Relaxed structures from a DFT study of a vacancy of Ga next to interstitial H in Ga2O3 (C2/m); at a 4-fold site of Ga, 4-fold site of Ga and a 4-fold site of Ga

They can include metastable forms, forms that only their symmetry keeps from distorting, and reference structures, such as a clean host or a free molecule. Many lattices were held, and may come from another functional. Learned potentials proposed many of the starting structures, and made any amorphous part.

A supercell with the defect (31 Ga, 1 H and 48 O atoms, charge -2), relaxed in r2SCAN:
80
Lattice="-7.5171 -1.5199 5.6388 -6.1283 7.5996 -0.0022 -4.7395 -7.5996 -5.6432" pbc="T T T"
O -8.81 -3.036 -5.263
Ga -6.939 -6.05 -4.547
Ga -6.922 -3.002 -4.55
O -11.153 -1.519 -4.281
O -5.036 -6.03 -4.247
Ga -4.073 -4.47 -3.977
Ga -10.176 -3.052 -3.991
Ga -10.194 0.028 -4.011
O -7.265 -7.627 -3.457
O -7.235 -4.538 -3.382
O -7.331 -1.496 -3.426
H -12.907 -0.082 -2.619
O -9.605 -0.015 -2.3
O -9.751 -6.063 -2.234
O -9.703 -3.04 -2.222
O -3.53 -1.509 -2.203
O -9.714 3.079 -2.219
Ga -6.847 4.449 -1.669
Ga -6.769 -4.63 -1.598
Ga -12.96 -2.924 -1.649
Ga -6.827 -1.423 -1.65
O -11.985 -4.496 -1.359
O -5.865 -3.011 -1.368
O -5.749 0.023 -1.423
O -5.75 3.023 -1.417
O -11.96 -1.42 -1.33
O -11.884 1.47 -1.284
Ga -9.973 -7.6 -1.113
Ga -10.078 -4.541 -1.058
Ga -10.018 -1.498 -1.1
Ga -9.901 1.497 -1.114
Ga -3.961 -3.035 -1.036
Ga -3.875 -0.01 -0.997
O -8.187 -4.57 -0.364
O -14.319 -3.019 -0.359
O -8.159 -1.537 -0.356
O -8.175 4.558 -0.363
O -14.257 -6.062 -0.303
O -14.266 0.017 -0.307
O -1.999 0.005 -0.342
O -8.235 1.516 -0.218
Ga -12.248 0.024 -0.034
O -10.31 -0.054 0.216
O -10.283 -6.061 0.329
O -16.398 -1.514 0.3
O -10.228 -3.027 0.357
O -4.086 -1.516 0.376
O -10.261 3.11 0.385
O -4.051 1.515 0.46
Ga -8.342 -3.038 1.04
Ga -14.577 -1.499 1.036
Ga -8.452 0.046 1.034
Ga -14.578 1.521 1.032
Ga -8.367 2.981 1.035
Ga -8.313 6.033 1.02
O -12.536 -4.434 1.392
O -6.438 -3.13 1.4
O -12.629 -1.363 1.386
O -6.466 -0.053 1.374
O -12.627 1.381 1.396
O -6.436 3.042 1.369
Ga -5.473 -1.578 1.635
Ga -5.5 1.484 1.617
Ga -11.545 -2.855 1.675
Ga -11.571 2.894 1.671
O -8.731 -4.565 2.201
O -8.697 -1.516 2.196
O -14.797 0.013 2.228
O -8.645 4.561 2.21
O -8.734 1.517 2.293
Ga -13.1 0.005 3.032
O -11.047 3.031 3.431
O -11.094 6.054 3.402
O -11.23 0.006 3.506
Ga -8.197 -1.536 3.96
Ga -8.182 1.537 4.02
O -13.374 4.507 4.249
O -7.199 -0.01 4.279
Ga -11.39 1.536 4.644
Ga -11.459 4.541 4.558

A supercell with the defect (31 Ga, 1 H and 48 O atoms, charge -2), relaxed in HSE06:
80
Lattice="-7.5171 -1.5199 5.6388 -6.1283 7.5996 -0.0022 -4.7395 -7.5996 -5.6432" pbc="T T T"
O -8.809 -3.039 -5.254
Ga -6.937 -6.048 -4.549
Ga -6.921 -3.003 -4.547
O -5.033 -6.033 -4.253
O -11.146 -1.521 -4.293
Ga -4.078 -4.475 -3.976
Ga -10.183 -3.055 -3.993
Ga -10.198 0.025 -4.02
O -7.24 -7.631 -3.472
O -7.212 -4.542 -3.379
O -7.311 -1.497 -3.427
H -12.895 -0.09 -2.632
O -9.626 -0.014 -2.309
O -9.771 -6.064 -2.229
O -9.729 -3.04 -2.224
O -3.553 -1.513 -2.208
O -9.735 3.075 -2.219
Ga -6.822 -1.43 -1.65
Ga -6.84 4.458 -1.669
Ga -6.766 -4.631 -1.594
Ga -12.954 -2.924 -1.646
O -11.989 -4.498 -1.353
O -5.868 -3.014 -1.365
O -5.749 0.013 -1.424
O -5.752 3.033 -1.417
O -11.962 -1.423 -1.32
O -11.882 1.478 -1.265
Ga -9.974 -7.599 -1.111
Ga -10.082 -4.539 -1.055
Ga -10.02 -1.496 -1.105
Ga -9.904 1.492 -1.123
Ga -3.964 -3.039 -1.035
Ga -3.877 -0.015 -1
O -8.189 -4.569 -0.373
O -14.322 -3.02 -0.371
O -8.161 -1.538 -0.37
O -2.003 0.003 -0.359
O -8.174 4.561 -0.375
O -14.271 0.019 -0.301
O -8.26 1.519 -0.209
Ga -12.243 0.023 -0.026
O -10.307 -0.063 0.209
O -10.28 -6.057 0.345
O -16.392 -1.516 0.307
O -10.226 -3.03 0.368
O -4.084 -1.515 0.382
O -10.259 3.128 0.405
O -4.049 1.516 0.475
Ga -8.341 -3.035 1.039
Ga -14.571 -1.499 1.036
Ga -8.452 0.05 1.035
Ga -14.573 1.522 1.034
Ga -8.37 2.979 1.042
Ga -8.308 6.027 1.013
O -12.535 -4.442 1.387
O -6.437 -3.118 1.396
O -12.627 -1.372 1.379
O -6.457 -0.046 1.37
O -12.625 1.389 1.391
O -6.432 3.039 1.365
Ga -5.476 -1.571 1.632
Ga -5.499 1.487 1.62
Ga -11.554 -2.862 1.671
Ga -11.581 2.904 1.668
O -8.707 -4.563 2.202
O -8.676 -1.511 2.195
O -14.779 0.012 2.224
O -8.618 4.565 2.213
O -8.715 1.516 2.301
Ga -13.113 0.005 3.054
O -11.07 3.034 3.429
O -11.113 6.06 3.4
O -11.254 0.007 3.522
Ga -8.192 -1.531 3.959
Ga -8.177 1.538 4.025
O -13.375 4.514 4.248
O -7.204 -0.008 4.285
Ga -11.394 1.541 4.644
Ga -11.458 4.544 4.552
O -9.521 1.538 5.332

A supercell with the defect (31 Ga, 1 H and 48 O atoms, charge -2), relaxed in PBEsol:
80
Lattice="-7.5171 -1.5199 5.6388 -6.1283 7.5996 -0.0022 -4.7395 -7.5996 -5.6432" pbc="T T T"
O -8.809 -3.037 -5.263
Ga -6.938 -6.058 -4.536
Ga -6.921 -3.005 -4.546
O -11.147 -1.521 -4.286
O -5.034 -6.031 -4.248
Ga -4.076 -4.471 -3.974
Ga -10.176 -3.054 -3.991
Ga -10.193 0.027 -4.014
O -7.252 -7.637 -3.45
O -7.238 -4.541 -3.379
O -7.338 -1.497 -3.427
H -12.856 -0.113 -2.616
O -9.595 -0.011 -2.306
O -9.748 -6.062 -2.23
O -9.7 -3.04 -2.223
O -3.526 -1.508 -2.204
O -9.708 3.079 -2.22
Ga -12.96 -2.922 -1.651
Ga -6.824 -1.425 -1.652
Ga -6.844 4.453 -1.671
Ga -6.768 -4.63 -1.595
O -11.989 -4.495 -1.356
O -5.867 -3.012 -1.368
O -11.969 -1.406 -1.352
O -5.754 0.023 -1.417
O -5.756 3.023 -1.409
O -11.886 1.467 -1.293
Ga -9.975 -7.6 -1.115
Ga -10.082 -4.539 -1.058
Ga -10.02 -1.494 -1.11
Ga -9.901 1.498 -1.116
Ga -3.962 -3.035 -1.04
Ga -3.877 -0.01 -0.998
O -8.188 -4.568 -0.364
O -14.319 -3.019 -0.361
O -8.158 -1.535 -0.358
O -8.175 4.556 -0.365
O -14.258 -6.063 -0.301
O -14.268 0.019 -0.303
O -1.999 0.005 -0.344
O -8.235 1.515 -0.215
Ga -12.251 0.027 -0.036
O -10.313 -0.057 0.208
O -10.286 -6.06 0.331
O -16.398 -1.514 0.295
O -10.231 -3.023 0.355
O -4.086 -1.518 0.376
O -10.264 3.108 0.384
O -4.05 1.51 0.467
Ga -8.342 -3.036 1.04
Ga -14.577 -1.498 1.038
Ga -8.452 0.048 1.036
Ga -14.58 1.52 1.037
Ga -8.369 2.979 1.04
Ga -8.311 6.032 1.021
O -12.535 -4.435 1.394
O -6.439 -3.126 1.401
O -12.626 -1.364 1.383
O -6.465 -0.05 1.375
O -12.626 1.384 1.397
O -6.435 3.04 1.37
Ga -5.475 -1.575 1.635
Ga -5.499 1.484 1.623
Ga -11.547 -2.856 1.676
Ga -11.574 2.898 1.671
O -8.738 -4.563 2.202
O -8.703 -1.514 2.195
O -14.801 0.012 2.235
O -8.647 4.559 2.209
O -8.742 1.516 2.297
Ga -13.107 0.006 3.038
O -11.042 3.031 3.429
O -11.088 6.056 3.4
O -11.236 0.007 3.506
Ga -8.197 -1.534 3.958
Ga -8.181 1.538 4.021
O -13.375 4.51 4.247
O -7.201 -0.009 4.279
Ga -11.391 1.536 4.644
Ga -11.459 4.541 4.552

A supercell with the defect (31 Ga, 1 H and 48 O atoms, charge -2), relaxed in RPBE:
80
Lattice="-7.5171 -1.5199 5.6388 -6.1283 7.5996 -0.0022 -4.7395 -7.5996 -5.6432" pbc="T T T"
O -8.816 -3.035 -5.274
Ga -6.948 -6.058 -4.519
Ga -6.924 -3.004 -4.539
O -11.16 -1.52 -4.263
O -5.041 -6.028 -4.231
Ga -4.068 -4.466 -3.978
Ga -10.167 -3.052 -3.987
Ga -10.192 0.029 -4.001
O -7.306 -7.63 -3.41
O -7.286 -4.536 -3.372
O -7.373 -1.497 -3.417
H -12.896 -0.09 -2.598
O -9.696 -6.061 -2.252
O -9.546 -0.016 -2.304
O -9.645 -3.039 -2.229
O -3.484 -1.504 -2.206
O -9.654 3.084 -2.232
Ga -12.968 -2.917 -1.655
Ga -6.852 4.439 -1.671
Ga -6.768 -4.635 -1.598
Ga -6.83 -1.417 -1.649
O -11.98 -4.492 -1.374
O -5.86 -3.01 -1.379
O -11.96 -1.403 -1.376
O -5.758 0.035 -1.397
O -5.758 3.01 -1.392
O -11.877 1.455 -1.333
Ga -9.961 -7.6 -1.136
Ga -10.068 -4.542 -1.076
Ga -3.954 -3.032 -1.05
Ga -10.012 -1.497 -1.109
Ga -9.875 1.502 -1.122
Ga -3.865 -0.002 -1.008
O -8.177 -4.572 -0.354
O -8.169 4.555 -0.351
O -14.244 -6.065 -0.293
O -14.309 -3.018 -0.348
O -8.148 -1.536 -0.338
O -14.258 0.017 -0.316
O -1.988 0.009 -0.319
O -8.189 1.51 -0.23
Ga -12.25 0.03 -0.048
O -10.315 -0.05 0.225
O -10.295 -6.067 0.31
O -10.238 -3.024 0.341
O -16.411 -1.512 0.288
O -4.095 -1.516 0.37
O -4.057 1.51 0.448
O -10.27 3.088 0.358
Ga -14.59 -1.497 1.044
Ga -8.463 0.046 1.045
Ga -14.591 1.518 1.04
Ga -8.37 2.977 1.034
Ga -8.326 6.036 1.044
Ga -8.346 -3.039 1.05
O -12.535 -4.427 1.405
O -6.44 -3.139 1.414
O -12.629 -1.361 1.392
O -6.479 -0.058 1.399
O -12.628 1.382 1.403
O -6.443 3.044 1.391
Ga -5.473 -1.584 1.638
Ga -5.503 1.48 1.61
Ga -11.534 -2.845 1.679
Ga -11.556 2.884 1.674
O -8.781 -4.565 2.209
O -8.754 -1.519 2.209
O -8.703 4.553 2.215
O -14.835 0.014 2.254
O -8.795 1.518 2.297
Ga -13.107 0.004 3.03
O -11.002 3.029 3.426
O -11.041 6.047 3.394
O -11.2 0.005 3.467
Ga -8.202 -1.537 3.962
Ga -8.184 1.54 4.011
O -13.373 4.502 4.242
O -7.193 -0.009 4.263
Ga -11.376 1.528 4.631
Ga -11.456 4.538 4.551
